Relaxed structures: Pm-3m KMgF3(100) on Fm-3m CaO(100)

4 cells of KMgF3(100) on 5 of CaO(100), with [001] along [01-3]; the film is strained by −4.1% and −4.1% in the plane and +2.9% along its normal. The learned potential PET-MAD placed the film on the substrate, for up to three pairs of terminations. DFT then relaxed up to 6 Å on each side of the interface, with the rest of the substrate held and the rest of the film rigid, and the same atoms of each slab alone.

The interface (40 Ca, 60 F, 20 K, 20 Mg and 40 O atoms), relaxed in r2SCAN+rVV10:
180
Lattice="3.3892 6.7783 0 -6.7783 3.3892 0 0 0 51.2" pbc="T T F"
Ca -1.694 1.692 6.655
O -3.39 3.386 6.686
O -0.001 3.386 6.686
Ca -5.083 5.081 6.655
Ca -1.694 5.081 6.655
Ca 1.696 5.081 6.655
O -3.39 6.775 6.686
O -0.001 6.775 6.686
O 3.389 6.775 6.686
Ca -1.694 8.47 6.655
O -1.695 1.694 9.031
Ca -6.778 3.388 9.021
Ca -3.389 3.388 9.021
Ca 0.001 3.388 9.021
O -5.085 5.084 9.031
O -1.695 5.084 9.031
O 1.694 5.084 9.031
Ca -3.389 6.777 9.021
Ca 0.001 6.777 9.021
O -1.695 8.473 9.031
O 0 0 11.412
Ca -1.695 1.695 11.412
O -3.389 3.389 11.412
O 0 3.389 11.412
Ca -5.084 5.084 11.412
Ca -1.695 5.084 11.412
Ca 1.695 5.084 11.412
O -3.389 6.778 11.412
O 0 6.778 11.412
Ca -1.695 8.473 11.412
Ca 0 0 13.809
O -1.695 1.695 13.809
Ca -3.389 3.389 13.809
Ca 0 3.389 13.809
O -5.084 5.084 13.809
O -1.695 5.084 13.809
O 1.695 5.084 13.809
Ca -3.389 6.778 13.809
Ca 0 6.778 13.809
O -1.695 8.473 13.809
O 0 0 16.206
Ca -1.695 1.695 16.206
O -3.389 3.389 16.206
O 0 3.389 16.206
Ca -5.084 5.084 16.206
Ca -1.695 5.084 16.206
Ca 1.695 5.084 16.206
O -3.389 6.778 16.206
O 0 6.778 16.206
Ca -1.695 8.473 16.206
Ca 0 0 18.602
O -1.695 1.695 18.602
Ca -3.389 3.389 18.602
Ca 0 3.389 18.602
O -5.084 5.084 18.602
O -1.695 5.084 18.602
O 1.695 5.084 18.602
Ca -3.389 6.778 18.602
Ca 0 6.778 18.602
O -1.695 8.473 18.602
Ca -1.703 1.68 20.982
O -6.756 3.381 21.002
O -3.397 3.368 21.001
O 0.001 3.39 20.978
Ca -5.069 5.075 20.981
Ca -1.709 5.093 20.982
Ca 1.704 5.099 20.981
O -3.38 6.8 21.002
O -0.021 6.788 21.002
Ca -1.693 8.473 21.008
O -1.674 1.673 23.292
Ca 0.001 3.39 23.257
O -5.061 5.104 23.292
O -1.716 5.066 23.293
O 1.677 5.106 23.292
Ca 0.007 0.056 23.386
Ca -3.332 3.384 23.386
Ca -0.004 6.723 23.387
Ca -3.444 6.785 23.387
O -1.693 8.474 23.543
Mg -1.689 8.475 25.563
F -3.99 3.319 25.817
F -2.776 6.852 25.82
F -0.066 7.388 25.817
F -3.312 9.561 25.819
Mg -3.381 5.085 26.271
Mg 1.7 6.782 26.272
F -0.963 1.768 26.356
F -1.616 4.361 26.355
F 0.977 5.016 26.355
F -5.146 5.81 26.355
Mg 0.008 3.391 26.514
K -2.597 2.542 28.245
K -5.922 4.175 28.243
K -0.842 5.998 28.242
K -4.161 7.629 28.237
F -1.686 8.476 28.202
F -3.381 5.085 28.261
F 1.701 6.78 28.261
F 0.009 3.392 28.408
F -0.827 1.684 30.335
F -4.245 3.398 30.295
F -1.699 4.226 30.335
Mg -3.381 5.086 30.323
F 0.843 5.099 30.337
F -5.062 5.945 30.335
F -2.516 6.774 30.293
Mg 1.703 6.78 30.323
F 0.015 7.645 30.295
Mg -1.686 8.475 30.281
F -3.388 9.305 30.293
Mg 0.009 3.391 30.362
K -2.533 2.544 32.356
F 0.009 3.391 32.356
K -5.922 4.239 32.356
F -3.38 5.086 32.356
K -0.838 5.933 32.356
F 1.703 6.78 32.356
K -4.228 7.628 32.356
F -1.686 8.475 32.356
F -0.839 1.697 34.388
F -4.228 3.391 34.388
Mg 0.009 3.391 34.388
F -1.686 4.239 34.388
Mg -3.38 5.086 34.388
F 0.856 5.086 34.388
F -5.075 5.933 34.388
F -2.533 6.78 34.388
Mg 1.703 6.78 34.388
F 0.009 7.628 34.388
Mg -1.686 8.475 34.388
F -3.38 9.322 34.388
K -2.533 2.544 36.42
F 0.009 3.391 36.42
K -5.922 4.239 36.42
F -3.38 5.086 36.42
K -0.838 5.933 36.42
F 1.703 6.78 36.42
K -4.228 7.628 36.42
F -1.686 8.475 36.42
F -0.839 1.697 38.452
F -4.228 3.391 38.452
Mg 0.009 3.391 38.452
F -1.686 4.239 38.452
Mg -3.38 5.086 38.452
F 0.856 5.086 38.452
F -5.075 5.933 38.452
F -2.533 6.78 38.452
Mg 1.703 6.78 38.452
F 0.009 7.628 38.452
Mg -1.686 8.475 38.452
F -3.38 9.322 38.452
K -2.538 2.54 40.488
F 0.006 3.392 40.488
K -5.927 4.235 40.488
F -3.383 5.086 40.488
K -0.844 5.93 40.488
F 1.7 6.781 40.488
K -4.233 7.624 40.488
F -1.689 8.476 40.488
F -0.841 1.698 42.524
F -4.231 3.393 42.524
Mg 0.007 3.393 42.532
F -1.688 4.24 42.524
Mg -3.382 5.088 42.532
F 0.853 5.088 42.524
F -5.077 5.934 42.524
F -2.536 6.782 42.524
Mg 1.701 6.782 42.532
F 0.007 7.629 42.524
Mg -1.688 8.477 42.532
F -3.383 9.323 42.524
K -2.534 2.546 44.533
K -5.923 4.241 44.533
K -0.839 5.935 44.533
K -4.229 7.63 44.533
F 0.007 3.394 44.564
F -3.383 5.089 44.564
F 1.701 6.783 44.564
F -1.688 8.478 44.564

The strained slab of Pm-3m KMgF3(100) alone (60 F, 20 K and 20 Mg atoms), relaxed in r2SCAN+rVV10:
100
Lattice="3.3892 6.7783 0 -6.7783 3.3892 0 0 0 32" pbc="T T F"
F -0.84 1.699 6.816
F -4.229 3.394 6.816
F -1.686 4.239 6.814
F 0.855 5.088 6.816
F -5.075 5.934 6.814
F -2.534 6.783 6.816
F 0.009 7.629 6.814
F -3.38 9.323 6.814
Mg 0.009 3.394 6.943
Mg -3.38 5.088 6.943
Mg 1.704 6.783 6.943
Mg -1.685 8.477 6.943
K -2.532 2.546 8.868
F 0.009 3.393 8.92
K -5.921 4.24 8.868
F -3.381 5.087 8.92
K -0.837 5.935 8.868
F 1.703 6.782 8.92
K -4.227 7.629 8.868
F -1.686 8.477 8.92
F -0.837 1.698 10.938
F -4.226 3.392 10.938
Mg 0.011 3.392 10.948
F -1.684 4.239 10.936
Mg -3.378 5.087 10.948
F 0.857 5.087 10.938
F -5.073 5.933 10.936
F -2.532 6.781 10.938
Mg 1.706 6.781 10.948
F 0.011 7.628 10.936
Mg -1.683 8.476 10.948
F -3.379 9.322 10.936
K -2.531 2.544 12.978
F 0.01 3.391 12.978
K -5.921 4.238 12.978
F -3.379 5.085 12.978
K -0.837 5.933 12.978
F 1.705 6.78 12.978
K -4.226 7.627 12.978
F -1.684 8.475 12.978
F -0.837 1.696 15.01
F -4.226 3.391 15.01
Mg 0.01 3.391 15.01
F -1.684 4.238 15.01
Mg -3.379 5.085 15.01
F 0.858 5.085 15.01
F -5.073 5.933 15.01
F -2.531 6.78 15.01
Mg 1.705 6.78 15.01
F 0.011 7.627 15.01
Mg -1.684 8.475 15.01
F -3.379 9.322 15.01
K -2.531 2.544 17.042
F 0.01 3.391 17.042
K -5.921 4.238 17.042
F -3.379 5.085 17.042
K -0.837 5.933 17.042
F 1.705 6.78 17.042
K -4.226 7.627 17.042
F -1.684 8.475 17.042
F -0.837 1.696 19.074
F -4.226 3.391 19.074
Mg 0.01 3.391 19.074
F -1.684 4.238 19.074
Mg -3.379 5.085 19.074
F 0.858 5.085 19.074
F -5.073 5.933 19.074
F -2.531 6.78 19.074
Mg 1.705 6.78 19.074
F 0.011 7.627 19.074
Mg -1.684 8.475 19.074
F -3.379 9.322 19.074
K -2.537 2.54 21.11
F 0.008 3.391 21.11
K -5.926 4.235 21.11
F -3.382 5.086 21.11
K -0.842 5.929 21.11
F 1.702 6.781 21.11
K -4.231 7.624 21.11
F -1.687 8.475 21.11
F -0.84 1.698 23.146
F -4.229 3.393 23.146
F -1.686 4.239 23.146
F 0.855 5.087 23.146
F -5.076 5.934 23.146
F -2.534 6.782 23.146
F 0.008 7.628 23.146
F -3.381 9.323 23.146
Mg 0.008 3.393 23.154
Mg -3.381 5.087 23.154
Mg 1.703 6.782 23.154
Mg -1.686 8.476 23.154
K -2.532 2.546 25.155
F 0.008 3.394 25.186
K -5.921 4.24 25.155
F -3.381 5.088 25.186
K -0.838 5.935 25.155
F 1.703 6.783 25.186
K -4.227 7.63 25.155
F -1.686 8.477 25.186

The interface (40 Ca, 60 F, 20 K, 20 Mg and 40 O atoms), relaxed in r2SCAN+rVV10:
180
Lattice="3.3892 6.7783 0 -6.7783 3.3892 0 0 0 51.2" pbc="T T F"
Ca -1.694 1.692 6.66
O -3.39 3.386 6.691
O -0.001 3.386 6.691
Ca -5.083 5.081 6.66
Ca -1.694 5.081 6.66
Ca 1.696 5.081 6.66
O -3.39 6.775 6.691
O -0.001 6.775 6.691
O 3.389 6.775 6.691
Ca -1.694 8.47 6.66
O -1.695 1.694 9.036
Ca -6.778 3.388 9.026
Ca -3.389 3.388 9.026
Ca 0.001 3.388 9.026
O -5.085 5.084 9.036
O -1.695 5.084 9.036
O 1.694 5.084 9.036
Ca -3.389 6.777 9.026
Ca 0.001 6.777 9.026
O -1.695 8.473 9.036
O 0 0 11.418
Ca -1.695 1.695 11.418
O -3.389 3.389 11.418
O 0 3.389 11.418
Ca -5.084 5.084 11.418
Ca -1.695 5.084 11.418
Ca 1.695 5.084 11.418
O -3.389 6.778 11.418
O 0 6.778 11.418
Ca -1.695 8.473 11.418
Ca 0 0 13.814
O -1.695 1.695 13.814
Ca -3.389 3.389 13.814
Ca 0 3.389 13.814
O -5.084 5.084 13.814
O -1.695 5.084 13.814
O 1.695 5.084 13.814
Ca -3.389 6.778 13.814
Ca 0 6.778 13.814
O -1.695 8.473 13.814
O 0 0 16.211
Ca -1.695 1.695 16.211
O -3.389 3.389 16.211
O 0 3.389 16.211
Ca -5.084 5.084 16.211
Ca -1.695 5.084 16.211
Ca 1.695 5.084 16.211
O -3.389 6.778 16.211
O 0 6.778 16.211
Ca -1.695 8.473 16.211
Ca 0 0 18.607
O -1.695 1.695 18.607
Ca -3.389 3.389 18.607
Ca 0 3.389 18.607
O -5.084 5.084 18.607
O -1.695 5.084 18.607
O 1.695 5.084 18.607
Ca -3.389 6.778 18.607
Ca 0 6.778 18.607
O -1.695 8.473 18.607
Ca -1.696 1.673 21.008
O -3.367 3.388 21.001
O -0.004 3.381 21.004
Ca -5.093 5.061 20.978
Ca -1.675 5.101 20.989
Ca 1.67 5.104 20.999
O -3.397 6.788 20.985
O -0.001 6.794 21.008
O 3.381 6.762 21.012
Ca -1.681 8.478 20.999
Ca -3.328 3.432 23.326
Ca 0.011 3.356 23.322
O -5.059 5.048 23.278
O -1.702 5.139 23.316
Ca -3.428 6.783 23.254
O -1.696 8.499 23.348
O -1.662 1.688 23.39
O 1.644 5.052 23.355
Ca -3.386 10.107 23.398
Ca -0.041 6.825 23.485
F -0.239 7.247 26.092
K -1.155 1.451 26.234
F -2.032 3.89 26.21
K 0.643 4.785 26.235
F -3.641 9.113 26.166
K -4.566 3.081 26.254
F -5.394 5.679 26.256
K -2.788 6.423 26.271
F -2.858 2.239 28.225
Mg -1.985 3.926 28.218
Mg -5.367 5.646 28.236
F -1.11 5.614 28.205
F 1.428 6.496 28.224
F -4.516 7.348 28.235
Mg -0.274 7.309 28.195
F -1.977 8.143 28.174
Mg -3.657 9.036 28.205
F -0.296 3.08 28.273
F -6.181 3.933 28.27
F -3.662 4.808 28.256
F -0.287 7.321 30.249
K -1.127 1.393 30.27
K -4.515 3.09 30.268
F -1.979 3.937 30.263
K 0.569 4.786 30.266
F -5.359 5.642 30.272
K -2.82 6.48 30.269
F -3.659 9.017 30.257
F -2.821 2.243 32.298
F -0.279 3.09 32.298
F -6.21 3.937 32.298
Mg -1.974 3.937 32.298
F -3.668 4.785 32.298
Mg -5.363 5.632 32.298
F -1.126 5.632 32.298
F 1.416 6.479 32.298
F -4.515 7.326 32.298
Mg -0.279 7.326 32.298
F -1.974 8.174 32.298
Mg -3.668 9.021 32.298
K -1.126 1.395 34.329
K -4.516 3.09 34.329
F -1.974 3.937 34.329
K 0.568 4.785 34.329
F -5.363 5.632 34.329
K -2.821 6.479 34.329
F -0.279 7.326 34.329
F -3.668 9.021 34.329
F -2.821 2.243 36.361
F -0.279 3.09 36.361
F -6.21 3.937 36.361
Mg -1.974 3.937 36.361
F -3.668 4.785 36.361
Mg -5.363 5.632 36.361
F -1.126 5.632 36.361
F 1.416 6.479 36.361
F -4.515 7.326 36.361
Mg -0.279 7.326 36.361
F -1.974 8.174 36.361
Mg -3.668 9.021 36.361
K -1.126 1.395 38.393
K -4.516 3.09 38.393
F -1.974 3.937 38.393
K 0.568 4.785 38.393
F -5.363 5.632 38.393
K -2.821 6.479 38.393
F -0.279 7.326 38.393
F -3.668 9.021 38.393
F -2.822 2.244 40.434
F -0.28 3.09 40.435
F -6.212 3.939 40.434
Mg -1.973 3.939 40.423
F -3.669 4.784 40.435
Mg -5.362 5.633 40.423
F -1.128 5.633 40.434
F 1.415 6.479 40.435
F -4.517 7.328 40.434
Mg -0.278 7.328 40.423
F -1.974 8.174 40.435
Mg -3.667 9.023 40.423
K -1.127 1.397 42.508
K -4.517 3.092 42.508
F -1.975 3.939 42.455
K 0.567 4.787 42.508
F -5.364 5.634 42.455
K -2.822 6.481 42.508
F -0.281 7.328 42.455
F -3.67 9.023 42.455
Mg -1.976 3.94 44.429
Mg -5.365 5.635 44.429
Mg -0.281 7.329 44.429
Mg -3.67 9.024 44.429
F -2.825 2.245 44.561
F -0.282 3.092 44.561
F -6.214 3.94 44.561
F -3.671 4.787 44.561
F -1.13 5.634 44.561
F 1.413 6.481 44.561
F -4.519 7.329 44.561
F -1.976 8.176 44.561

The strained slab of Pm-3m KMgF3(100) alone (60 F, 20 K and 20 Mg atoms), relaxed in r2SCAN+rVV10:
100
Lattice="3.3892 6.7783 0 -6.7783 3.3892 0 0 0 32" pbc="T T F"
F -1.975 3.937 6.818
F -5.364 5.631 6.818
F -0.28 7.326 6.818
F -3.669 9.02 6.818
K -1.127 1.395 6.851
K -4.516 3.089 6.851
K 0.567 4.784 6.851
K -2.822 6.479 6.851
Mg -1.974 3.936 8.84
Mg -5.364 5.631 8.84
Mg -0.28 7.325 8.84
Mg -3.669 9.02 8.84
F -2.822 2.242 8.857
F -0.28 3.089 8.856
F -6.211 3.936 8.857
F -3.669 4.783 8.856
F -1.127 5.631 8.857
F 1.415 6.478 8.856
F -4.516 7.325 8.857
F -1.974 8.172 8.856
K -1.127 1.394 10.891
K -4.516 3.088 10.891
F -1.974 3.936 10.886
K 0.568 4.783 10.891
F -5.363 5.63 10.886
K -2.821 6.478 10.891
F -0.279 7.325 10.886
F -3.669 9.02 10.886
F -2.821 2.241 12.925
F -0.279 3.088 12.925
F -6.21 3.936 12.925
Mg -1.974 3.936 12.925
F -3.668 4.783 12.925
Mg -5.363 5.63 12.925
F -1.126 5.63 12.925
F 1.416 6.477 12.925
F -4.515 7.325 12.925
Mg -0.279 7.325 12.925
F -1.973 8.172 12.925
Mg -3.668 9.019 12.925
K -1.126 1.394 14.957
K -4.515 3.088 14.957
F -1.974 3.936 14.957
K 0.568 4.783 14.957
F -5.363 5.63 14.957
K -2.821 6.477 14.957
F -0.279 7.325 14.957
F -3.668 9.019 14.957
F -2.821 2.241 16.989
F -0.279 3.088 16.989
F -6.21 3.936 16.989
Mg -1.974 3.936 16.989
F -3.668 4.783 16.989
Mg -5.363 5.63 16.989
F -1.126 5.63 16.989
F 1.416 6.477 16.989
F -4.515 7.325 16.989
Mg -0.279 7.325 16.989
F -1.973 8.172 16.989
Mg -3.668 9.019 16.989
K -1.126 1.394 19.021
K -4.515 3.088 19.021
F -1.974 3.936 19.021
K 0.568 4.783 19.021
F -5.363 5.63 19.021
K -2.821 6.477 19.021
F -0.279 7.325 19.021
F -3.668 9.019 19.021
F -2.822 2.243 21.061
F -0.279 3.088 21.063
F -6.212 3.937 21.061
Mg -1.973 3.937 21.051
F -3.669 4.783 21.063
Mg -5.362 5.632 21.051
F -1.128 5.632 21.061
F 1.415 6.477 21.063
F -4.517 7.326 21.061
Mg -0.278 7.326 21.051
F -1.974 8.172 21.063
Mg -3.667 9.021 21.051
K -1.127 1.396 23.136
K -4.516 3.09 23.136
F -1.975 3.938 23.082
K 0.567 4.785 23.136
F -5.364 5.632 23.082
K -2.822 6.48 23.136
F -0.281 7.327 23.082
F -3.67 9.021 23.082
Mg -1.976 3.938 25.057
Mg -5.365 5.633 25.057
Mg -0.281 7.328 25.057
Mg -3.67 9.022 25.057
F -2.825 2.244 25.188
F -0.282 3.09 25.189
F -6.214 3.938 25.188
F -3.671 4.785 25.189
F -1.13 5.633 25.188
F 1.413 6.479 25.189
F -4.519 7.327 25.188
F -1.976 8.174 25.189
